Relaxed structures from a DFT study of an ordered alloy with Cd on 1 of 8 Ga sites in GaN (P63mc); wurtzite structure, neutral Ga7CdN8 cell of symmetry P3m1, in shear on (10-10) along [-12-10]

They can include metastable forms, forms that only their symmetry keeps from distorting, and reference structures, such as a clean host or a free molecule. Many lattices were held, and may come from another functional.

The crystal with its guest (Ga7CdN8), relaxed in r2SCAN with the lattice free:
{"group": "P3m1", "cell": {"a": 6.448, "c": 5.299}, "sites": [["Cd", "1a", 0, 0, 0.0097], ["Ga", "1c", "2/3", "1/3", 0.4975], ["Ga", "3d", 0.1693, 0.3386, 0.5015], ["Ga", "3d", 0.5005, 0.001, 0.0005], ["N", "1a", 0, 0, 0.4213], ["N", "1c", "2/3", "1/3", 0.8728], ["N", "3d", 0.1817, 0.3634, 0.8649], ["N", "3d", 0.5008, 0.0017, 0.3712]]}

The crystal with its guest (1 Cd, 7 Ga and 8 N atoms), relaxed in r2SCAN with its shear strain held at 1.4% and its other strains free:
16
Lattice="0.0025 5.2996 0 -3.1451 -0.0002 5.5841 6.4465 0 0" pbc="T T T"
Ga 4.849 0.003 0.925
Cd 1.634 0.051 0.93
N 4.856 1.967 0.921
N 1.635 2.232 0.93
Ga 0.001 2.656 1.875
Ga 3.274 2.659 1.877
N -0.123 4.583 1.944
N 3.391 4.584 1.947
Ga 0.059 0.003 3.726
Ga 3.272 0.003 3.725
N 0.067 1.967 3.726
N 3.274 1.967 3.728
N -1.556 4.584 4.485
Ga -1.549 2.658 4.624
Ga 1.676 2.637 4.654
N 1.67 4.625 4.654

The crystal with its guest (1 Cd, 7 Ga and 8 N atoms), relaxed in r2SCAN with its shear strain held at 3.5% and its other strains free:
16
Lattice="0.0059 5.2982 0 -3.0258 -0.0011 5.5879 6.4425 0 0" pbc="T T T"
Cd 1.667 0.049 0.929
Ga 4.868 0.003 0.927
N 4.883 1.967 0.921
N 1.667 2.232 0.928
Ga 0.039 2.653 1.874
Ga 3.31 2.66 1.88
N -0.089 4.581 1.946
N 3.421 4.584 1.953
Ga 0.142 0.003 3.729
Ga 3.352 0.002 3.727
N 0.156 1.967 3.726
N 3.36 1.966 3.729
N -1.471 4.583 4.489
Ga -1.456 2.656 4.627
Ga 1.77 2.635 4.657
N 1.758 4.623 4.66

The crystal with its guest (1 Cd, 7 Ga and 8 N atoms), relaxed in r2SCAN with its shear strain held at 7% and its other strains free:
16
Lattice="0.0114 5.2945 0 -2.8233 -0.0038 5.5988 6.4284 0 0" pbc="T T T"
Cd 1.721 0.043 0.925
Ga 4.894 0.003 0.931
N 4.925 1.966 0.919
N 1.722 2.23 0.921
Ga 0.105 2.646 1.875
Ga 3.367 2.66 1.888
N -0.031 4.576 1.952
N 3.468 4.581 1.968
Ga 0.278 0.002 3.736
Ga 3.477 0 3.734
N 0.302 1.964 3.725
N 3.498 1.963 3.735
N -1.33 4.58 4.5
Ga -1.297 2.652 4.635
Ga 1.923 2.632 4.669
N 1.898 4.619 4.678

The crystal with its guest (1 Cd, 7 Ga and 8 N atoms), relaxed in r2SCAN with its shear strain held at 10.5% and its other strains free:
16
Lattice="0.0149 5.2877 0 -2.6157 -0.0073 5.6187 6.404 0 0" pbc="T T T"
Cd 1.774 0.033 0.917
Ga 4.912 0.002 0.937
N 4.959 1.963 0.915
N 1.774 2.227 0.91
Ga 0.172 2.638 1.879
Ga 3.418 2.656 1.9
N 0.028 4.569 1.964
N 3.507 4.576 1.992
Ga 0.412 0 3.746
Ga 3.596 -0.001 3.75
N 0.449 1.96 3.727
N 3.631 1.96 3.742
N -1.19 4.575 4.523
Ga -1.136 2.646 4.651
Ga 2.074 2.627 4.689
N 2.033 4.61 4.708

The crystal with its guest (1 Cd, 7 Ga and 8 N atoms), relaxed in r2SCAN with its shear strain held at 14% and its other strains free:
16
Lattice="0.0174 5.2791 0 -2.4032 -0.0104 5.6434 6.3699 0 0" pbc="T T T"
Cd 1.824 0.022 0.906
Ga 4.927 0.001 0.945
N 4.986 1.959 0.911
N 1.823 2.224 0.895
Ga 0.239 2.63 1.886
Ga 3.463 2.65 1.914
N 0.09 4.56 1.98
N 3.541 4.57 2.02
N 0.595 1.956 3.728
N 3.757 1.955 3.749
Ga 0.545 -0.001 3.757
Ga 3.706 -0.002 3.769
N -1.047 4.569 4.552
Ga -0.973 2.639 4.671
Ga 2.22 2.622 4.716
N 2.163 4.601 4.748

The crystal with its guest (1 Cd, 7 Ga and 8 N atoms), relaxed in r2SCAN with its shear strain held at 17.5% and its other strains free:
16
Lattice="0.0179 5.2691 0 -2.1863 -0.01 5.6729 6.3268 0 0" pbc="T T T"
Cd 1.872 0.012 0.892
N 5.006 1.956 0.906
N 1.872 2.221 0.88
Ga 4.933 0.001 0.952
Ga 0.307 2.624 1.893
Ga 3.506 2.644 1.932
N 0.149 4.553 1.995
N 3.569 4.563 2.055
N 0.74 1.953 3.728
Ga 0.674 0 3.764
Ga 3.811 -0.001 3.795
N 3.877 1.953 3.761
N -0.904 4.563 4.589
Ga -0.807 2.632 4.697
Ga 2.362 2.62 4.749
N 2.284 4.595 4.794

The crystal with its guest (1 Cd, 7 Ga and 8 N atoms), relaxed in r2SCAN with its shear strain held at 21% and its other strains free:
16
Lattice="0.0164 5.2563 0 -1.9655 -0.011 5.7057 6.2762 0 0" pbc="T T T"
Cd 1.919 0.001 0.872
N 5.02 1.952 0.899
N 1.919 2.215 0.861
Ga 4.94 0.002 0.964
Ga 0.375 2.615 1.901
Ga 3.543 2.636 1.953
N 0.213 4.541 2.015
N 3.593 4.554 2.093
N 0.882 1.949 3.727
Ga 0.803 0 3.772
Ga 3.908 -0.001 3.822
N 3.991 1.948 3.774
N -0.761 4.552 4.628
Ga -0.642 2.623 4.726
Ga 2.497 2.617 4.787
N 2.4 4.586 4.851

The crystal with its guest (1 Cd, 7 Ga and 8 N atoms), relaxed in r2SCAN with its shear strain held at 28% and its other strains free:
16
Lattice="0.0169 5.2263 0 -1.5075 -0.0103 5.7788 6.142 0 0" pbc="T T T"
N 2.047 2.208 0.784
Cd 2.067 5.188 0.789
N 5.048 1.945 0.912
Ga 4.96 0.007 1.009
Ga 0.548 2.593 1.901
Ga 3.616 2.615 2.027
N 0.38 4.52 2.029
N 3.641 4.532 2.189
N 1.145 1.94 3.704
Ga 1.038 0.002 3.753
N 4.156 1.943 3.832
Ga 4.06 0.004 3.903
N -0.473 4.53 4.71
Ga -0.327 2.604 4.774
Ga 2.71 2.608 4.914
N 2.594 4.574 5

The crystal with its guest (1 Cd, 7 Ga and 8 N atoms), relaxed in r2SCAN with its shear strain held at 24.5% and its other strains free:
16
Lattice="0.0141 5.2417 0 -1.7385 -0.0108 5.7432 6.2131 0 0" pbc="T T T"
N 1.97 2.211 0.832
Cd 1.989 5.227 0.841
N 5.03 1.949 0.898
Ga 4.943 0.004 0.981
Ga 0.45 2.606 1.909
Ga 3.576 2.625 1.981
N 0.284 4.532 2.029
N 3.613 4.542 2.139
N 1.02 1.945 3.724
Ga 0.927 0.001 3.773
N 4.088 1.944 3.793
Ga 3.994 -0.001 3.859
N -0.616 4.541 4.673
Ga -0.48 2.614 4.755
Ga 2.619 2.613 4.838
N 2.503 4.578 4.92

The crystal with its guest (Ga7CdN8), relaxed in PBEsol with the lattice free:
{"group": "P3m1", "cell": {"a": 6.436, "c": 5.298}, "sites": [["Cd", "1b", "1/3", "2/3", 0.9898], ["Ga", "1a", 0, 0, 0.5021], ["Ga", "3d", 0.3321, 0.1661, 0.9991], ["Ga", "3d", 0.5026, 0.0052, 0.4985], ["N", "1a", 0, 0, 0.1274], ["N", "1b", "1/3", "2/3", 0.5808], ["N", "3d", 0.3317, 0.1658, 0.6287], ["N", "3d", 0.5145, 0.029, 0.135]]}

The crystal with its guest (1 Cd, 7 Ga and 8 N atoms), relaxed in PBEsol with its shear strain held at 1.4% and its other strains free:
16
Lattice="0.0024 5.2978 0 -3.1395 -0.0001 5.5742 6.435 0 0" pbc="T T T"
Ga 4.841 0.005 0.923
Cd 1.631 0.054 0.929
N 4.847 1.967 0.919
N 1.632 2.221 0.928
Ga 0.001 2.656 1.871
Ga 3.268 2.658 1.873
N -0.118 4.582 1.938
N 3.379 4.583 1.94
Ga 0.06 0.005 3.72
Ga 3.266 0.005 3.719
N 0.067 1.967 3.72
N 3.268 1.967 3.721
N -1.553 4.583 4.484
Ga 1.672 2.638 4.645
Ga -1.547 2.657 4.616
N 1.668 4.623 4.646

The crystal with its guest (1 Cd, 7 Ga and 8 N atoms), relaxed in PBEsol with its shear strain held at 3.5% and its other strains free:
16
Lattice="0.0055 5.2967 0 -3.0204 -0.0011 5.5773 6.431 0 0" pbc="T T T"
Ga 4.859 0.005 0.924
Cd 1.663 0.052 0.928
N 4.875 1.966 0.919
N 1.665 2.22 0.926
Ga 0.039 2.653 1.871
Ga 3.304 2.659 1.876
N -0.085 4.58 1.939
N 3.408 4.583 1.945
Ga 0.142 0.005 3.723
Ga 3.345 0.003 3.721
N 0.156 1.966 3.719
N 3.354 1.965 3.722
N -1.469 4.582 4.487
Ga 1.766 2.636 4.648
Ga -1.453 2.656 4.618
N 1.754 4.621 4.651

The crystal with its guest (1 Cd, 7 Ga and 8 N atoms), relaxed in PBEsol with its shear strain held at 7% and its other strains free:
16
Lattice="0.0103 5.2932 0 -2.818 -0.0041 5.5891 6.4163 0 0" pbc="T T T"
Cd 1.715 0.046 0.924
Ga 4.885 0.004 0.927
N 4.916 1.965 0.917
N 1.719 2.219 0.92
Ga 0.103 2.646 1.872
Ga 3.359 2.659 1.884
N -0.028 4.575 1.947
N 3.453 4.581 1.96
Ga 0.279 0.004 3.73
Ga 3.472 0.001 3.728
N 0.303 1.964 3.719
N 3.493 1.962 3.727
N -1.328 4.578 4.5
Ga -1.295 2.651 4.629
Ga 1.919 2.633 4.661
N 1.895 4.616 4.669

The crystal with its guest (1 Cd, 7 Ga and 8 N atoms), relaxed in PBEsol with its shear strain held at 10.5% and its other strains free:
16
Lattice="0.0153 5.2872 0 -2.6115 -0.0075 5.606 6.3934 0 0" pbc="T T T"
Cd 1.765 0.037 0.918
Ga 4.905 0.003 0.933
N 4.951 1.962 0.912
N 1.771 2.216 0.909
Ga 0.169 2.638 1.876
Ga 3.411 2.655 1.895
N 0.03 4.568 1.958
N 3.494 4.576 1.982
Ga 0.414 0.002 3.738
Ga 3.592 0 3.741
N 0.451 1.961 3.719
N 3.627 1.959 3.732
N -1.186 4.574 4.52
Ga -1.133 2.646 4.642
Ga 2.07 2.628 4.678
N 2.031 4.609 4.695

The crystal with its guest (1 Cd, 7 Ga and 8 N atoms), relaxed in PBEsol with its shear strain held at 14% and its other strains free:
16
Lattice="0.0174 5.2793 0 -2.399 -0.0115 5.6308 6.3587 0 0" pbc="T T T"
Cd 1.813 0.027 0.908
Ga 4.917 0.002 0.94
N 4.978 1.959 0.907
N 1.821 2.213 0.894
Ga 0.236 2.63 1.882
Ga 3.456 2.65 1.908
N 0.088 4.559 1.974
N 3.526 4.57 2.011
Ga 0.547 0 3.75
N 0.597 1.956 3.72
N 3.754 1.954 3.74
Ga 3.703 -0.002 3.761
N -1.044 4.568 4.55
Ga -0.97 2.638 4.663
Ga 2.216 2.623 4.704
N 2.161 4.6 4.735

The crystal with its guest (1 Cd, 7 Ga and 8 N atoms), relaxed in PBEsol with its shear strain held at 17.5% and its other strains free:
16
Lattice="0.0176 5.2691 0 -2.1825 -0.0119 5.6591 6.3158 0 0" pbc="T T T"
Cd 1.86 0.019 0.896
Ga 4.925 0.003 0.948
N 4.999 1.957 0.901
N 1.87 2.209 0.877
Ga 0.304 2.624 1.89
Ga 3.497 2.644 1.925
N 0.147 4.551 1.992
N 3.553 4.563 2.044
N 0.742 1.952 3.719
N 3.875 1.95 3.749
Ga 0.678 0 3.759
Ga 3.807 -0.002 3.784
N -0.901 4.561 4.587
Ga -0.805 2.631 4.687
Ga 2.357 2.62 4.735
N 2.282 4.592 4.782

The crystal with its guest (1 Cd, 7 Ga and 8 N atoms), relaxed in PBEsol with its shear strain held at 21% and its other strains free:
16
Lattice="0.0146 5.2577 0 -1.9605 -0.0119 5.6924 6.262 0 0" pbc="T T T"
Cd 1.904 0.011 0.879
N 5.011 1.952 0.893
N 1.914 2.206 0.857
Ga 4.927 0.002 0.957
Ga 0.371 2.617 1.899
Ga 3.532 2.637 1.943
N 0.207 4.542 2.013
N 3.574 4.555 2.084
N 0.885 1.948 3.718
Ga 0.806 0 3.769
Ga 3.905 -0.002 3.813
N 3.987 1.947 3.759
N -0.758 4.553 4.631
Ga -0.64 2.625 4.715
Ga 2.493 2.617 4.773
N 2.397 4.584 4.837

The crystal with its guest (1 Cd, 7 Ga and 8 N atoms), relaxed in PBEsol with its shear strain held at 28% and its other strains free:
16
Lattice="0.0151 5.2272 0 -1.5009 -0.0116 5.7626 6.123 0 0" pbc="T T T"
N 2.053 2.199 0.774
Cd 2.06 5.2 0.785
N 5.038 1.944 0.908
Ga 4.949 0.006 1.003
Ga 0.55 2.595 1.891
Ga 3.603 2.613 2.026
N 0.383 4.52 2.019
N 3.62 4.532 2.182
Ga 1.04 0.002 3.741
N 1.143 1.939 3.688
N 4.141 1.941 3.824
Ga 4.049 0.004 3.894
N -0.472 4.529 4.707
Ga -0.33 2.604 4.76
Ga 2.689 2.606 4.907
N 2.58 4.572 4.99

The crystal with its guest (1 Cd, 7 Ga and 8 N atoms), relaxed in PBEsol with its shear strain held at 26.25% and its other strains free:
16
Lattice="0.0153 5.235 0 -1.6202 -0.0113 5.7439 6.1665 0 0" pbc="T T T"
N 2.002 2.2 0.809
Cd 2.01 5.222 0.824
N 5.03 1.946 0.894
Ga 4.937 0.004 0.983
Ga 0.491 2.601 1.904
Ga 3.584 2.62 1.992
N 0.323 4.525 2.029
N 3.608 4.538 2.152
N 1.09 1.943 3.705
Ga 0.99 0.001 3.761
N 4.126 1.942 3.793
Ga 4.029 0.001 3.864
N -0.541 4.536 4.69
Ga -0.399 2.61 4.754
Ga 2.666 2.611 4.855
N 2.548 4.574 4.942

The crystal with its guest (1 Cd, 7 Ga and 8 N atoms), relaxed in PBEsol with its shear strain held at 24.5% and its other strains free:
16
Lattice="0.0149 5.2428 0 -1.7348 -0.0107 5.7271 6.2006 0 0" pbc="T T T"
N 1.97 2.202 0.827
Cd 1.976 5.24 0.846
N 5.025 1.948 0.892
Ga 4.932 0.004 0.973
Ga 0.449 2.607 1.904
Ga 3.567 2.627 1.973
N 0.281 4.531 2.026
N 3.596 4.544 2.128
N 1.024 1.945 3.712
Ga 0.93 0.001 3.767
Ga 3.99 0 3.846
N 4.085 1.943 3.78
Ga -0.478 2.616 4.742
N -0.614 4.543 4.671
Ga 2.613 2.613 4.824
N 2.501 4.577 4.905

The crystal with its guest (Ga7CdN8), relaxed in RPBE with the lattice free:
{"group": "P3m1", "cell": {"a": 6.568, "c": 5.397}, "sites": [["Cd", "1b", "1/3", "2/3", 0.9901], ["Ga", "1a", 0, 0, 0.5029], ["Ga", "3d", 0.3326, 0.1663, 0.9996], ["Ga", "3d", 0.5025, 0.0051, 0.4983], ["N", "1a", 0, 0, 0.1271], ["N", "1b", "1/3", "2/3", 0.5793], ["N", "3d", 0.3317, 0.1659, 0.6287], ["N", "3d", 0.515, 0.03, 0.135]]}

The crystal with its guest (1 Cd, 7 Ga and 8 N atoms), relaxed in RPBE with its shear strain held at 1.4% and its other strains free:
16
Lattice="0.0029 5.3972 0 -3.204 -0.0002 5.6889 6.5674 0 0" pbc="T T T"
Ga 4.94 0.002 0.944
Cd 1.665 0.053 0.948
N 4.947 2.004 0.939
N 1.665 2.27 0.948
Ga 0.002 2.707 1.91
Ga 3.335 2.709 1.912
N -0.125 4.668 1.981
N 3.454 4.669 1.983
Ga 0.059 0.003 3.795
Ga 3.335 0.002 3.794
N 0.068 2.004 3.796
N 3.336 2.004 3.797
N -1.585 4.668 4.57
Ga -1.578 2.708 4.712
Ga 1.708 2.683 4.741
N 1.703 4.711 4.741

The crystal with its guest (1 Cd, 7 Ga and 8 N atoms), relaxed in RPBE with its shear strain held at 3.5% and its other strains free:
16
Lattice="0.0066 5.3961 0 -3.0826 -0.0011 5.6921 6.5633 0 0" pbc="T T T"
Ga 4.958 0.002 0.945
Cd 1.697 0.051 0.947
N 4.975 2.004 0.938
N 1.698 2.27 0.946
Ga 0.042 2.704 1.909
Ga 3.373 2.71 1.915
N -0.09 4.666 1.982
N 3.485 4.669 1.988
Ga 0.142 0.003 3.799
Ga 3.416 0 3.795
N 0.158 2.004 3.796
N 3.423 2.002 3.799
N -1.499 4.667 4.574
Ga -1.481 2.707 4.714
Ga 1.805 2.682 4.744
N 1.792 4.709 4.746

The crystal with its guest (1 Cd, 7 Ga and 8 N atoms), relaxed in RPBE with its shear strain held at 7% and its other strains free:
16
Lattice="0.0128 5.3926 0 -2.877 -0.0042 5.7033 6.5503 0 0" pbc="T T T"
Cd 1.751 0.045 0.943
Ga 4.984 0.002 0.949
N 5.017 2.002 0.936
N 1.753 2.268 0.939
Ga 0.11 2.697 1.911
Ga 3.432 2.71 1.922
N -0.032 4.661 1.989
N 3.533 4.667 2.002
Ga 0.28 0.002 3.806
Ga 3.545 -0.002 3.802
N 0.308 2.001 3.796
N 3.566 1.999 3.803
N -1.354 4.664 4.585
Ga -1.318 2.702 4.723
Ga 1.965 2.678 4.756
N 1.938 4.704 4.763

The crystal with its guest (1 Cd, 7 Ga and 8 N atoms), relaxed in RPBE with its shear strain held at 10.5% and its other strains free:
16
Lattice="0.018 5.3872 0 -2.6666 -0.0078 5.722 6.5277 0 0" pbc="T T T"
Cd 1.802 0.036 0.937
N 5.053 1.999 0.933
N 1.806 2.266 0.929
Ga 5.003 0.002 0.955
Ga 0.178 2.69 1.915
Ga 3.487 2.707 1.933
N 0.028 4.654 2.001
N 3.575 4.663 2.024
Ga 0.417 0.002 3.816
Ga 3.666 -0.004 3.816
N 0.458 1.997 3.798
N 3.703 1.995 3.81
N -1.209 4.66 4.605
Ga -1.152 2.697 4.738
Ga 2.121 2.675 4.775
N 2.078 4.697 4.792

The crystal with its guest (1 Cd, 7 Ga and 8 N atoms), relaxed in RPBE with its shear strain held at 14% and its other strains free:
16
Lattice="0.0206 5.3797 0 -2.451 -0.0102 5.7469 6.4948 0 0" pbc="T T T"
Cd 1.852 0.026 0.928
N 5.081 1.996 0.929
N 1.856 2.262 0.915
Ga 5.017 0.002 0.962
Ga 0.247 2.684 1.921
Ga 3.537 2.703 1.946
N 0.089 4.646 2.016
N 3.61 4.658 2.053
Ga 0.552 0.001 3.827
Ga 3.78 -0.006 3.836
N 0.606 1.993 3.799
N 3.832 1.991 3.818
N -1.064 4.654 4.635
Ga -0.985 2.69 4.759
Ga 2.273 2.672 4.801
N 2.212 4.689 4.83

The crystal with its guest (1 Cd, 7 Ga and 8 N atoms), relaxed in RPBE with its shear strain held at 17.5% and its other strains free:
16
Lattice="0.0203 5.3715 0 -2.2312 -0.0117 5.7769 6.4533 0 0" pbc="T T T"
Cd 1.898 0.018 0.916
N 5.102 1.992 0.922
N 1.903 2.259 0.899
Ga 5.025 0.002 0.971
Ga 0.317 2.678 1.929
Ga 3.581 2.698 1.962
N 0.149 4.639 2.035
N 3.64 4.651 2.088
Ga 0.683 0.001 3.838
N 0.753 1.989 3.801
N 3.956 1.986 3.828
Ga 3.886 -0.006 3.861
N -0.919 4.649 4.673
Ga -0.816 2.685 4.783
Ga 2.421 2.669 4.832
N 2.338 4.681 4.877

The crystal with its guest (1 Cd, 7 Ga and 8 N atoms), relaxed in RPBE with its shear strain held at 21% and its other strains free:
16
Lattice="0.0196 5.361 0 -2.0079 -0.0114 5.8095 6.4047 0 0" pbc="T T T"
Cd 1.944 0.012 0.901
N 5.121 1.988 0.917
N 1.951 2.256 0.88
Ga 5.032 0.003 0.981
Ga 0.388 2.672 1.937
Ga 3.623 2.693 1.981
N 0.212 4.63 2.055
N 3.667 4.643 2.125
Ga 0.814 0.002 3.849
N 0.898 1.986 3.801
N 4.073 1.982 3.839
Ga 3.989 -0.006 3.888
N -0.773 4.641 4.713
Ga -0.648 2.68 4.81
Ga 2.562 2.667 4.869
N 2.46 4.673 4.93

The crystal with its guest (1 Cd, 7 Ga and 8 N atoms), relaxed in RPBE with its shear strain held at 24.5% and its other strains free:
16
Lattice="0.0187 5.3487 0 -1.7812 -0.0112 5.8454 6.3496 0 0" pbc="T T T"
Cd 1.992 0.004 0.88
N 5.136 1.984 0.912
N 2.001 2.252 0.857
Ga 5.038 0.005 0.995
Ga 0.461 2.666 1.945
Ga 3.663 2.685 2.005
N 0.279 4.62 2.073
N 3.693 4.632 2.166
N 1.039 1.98 3.798
Ga 0.941 0.003 3.856
Ga 4.086 -0.006 3.919
N 4.183 1.978 3.856
Ga -0.479 2.672 4.84
N -0.626 4.63 4.757
Ga 2.694 2.667 4.911
N 2.576 4.665 4.993

The crystal with its guest (1 Cd, 7 Ga and 8 N atoms), relaxed in RPBE with its shear strain held at 28% and its other strains free:
16
Lattice="0.0202 5.3357 0 -1.5471 -0.0115 5.8824 6.2796 0 0" pbc="T T T"
N 2.073 2.248 0.816
Cd 2.089 5.319 0.828
N 5.152 1.98 0.927
Ga 5.054 0.009 1.023
Ga 0.554 2.656 1.94
Ga 3.703 2.674 2.052
N 0.374 4.612 2.073
N 3.724 4.623 2.218
Ga 1.054 0.005 3.836
N 1.166 1.977 3.78
N 4.257 1.974 3.894
Ga 4.159 -0.004 3.964
N -0.478 4.618 4.793
Ga -0.323 2.662 4.861
Ga 2.796 2.665 4.983
N 2.669 4.661 5.072

The crystal with its guest (1 Cd, 7 Ga and 8 N atoms), relaxed in RPBE with its shear strain held at 25.83% and its other strains free:
16
Lattice="0.0181 5.3436 0 -1.6917 -0.0102 5.8604 6.322 0 0" pbc="T T T"
N 2.024 2.251 0.843
N 5.138 1.983 0.916
Cd 2.038 5.34 0.861
Ga 5.041 0.007 1.006
Ga 0.494 2.663 1.945
Ga 3.675 2.681 2.021
N 0.313 4.617 2.075
N 3.702 4.629 2.186
N 1.09 1.98 3.793
Ga 0.986 0.005 3.851
Ga 4.114 -0.005 3.936
N 4.213 1.976 3.868
Ga -0.418 2.669 4.849
N -0.569 4.627 4.773
Ga 2.736 2.667 4.936
N 2.611 4.664 5.024
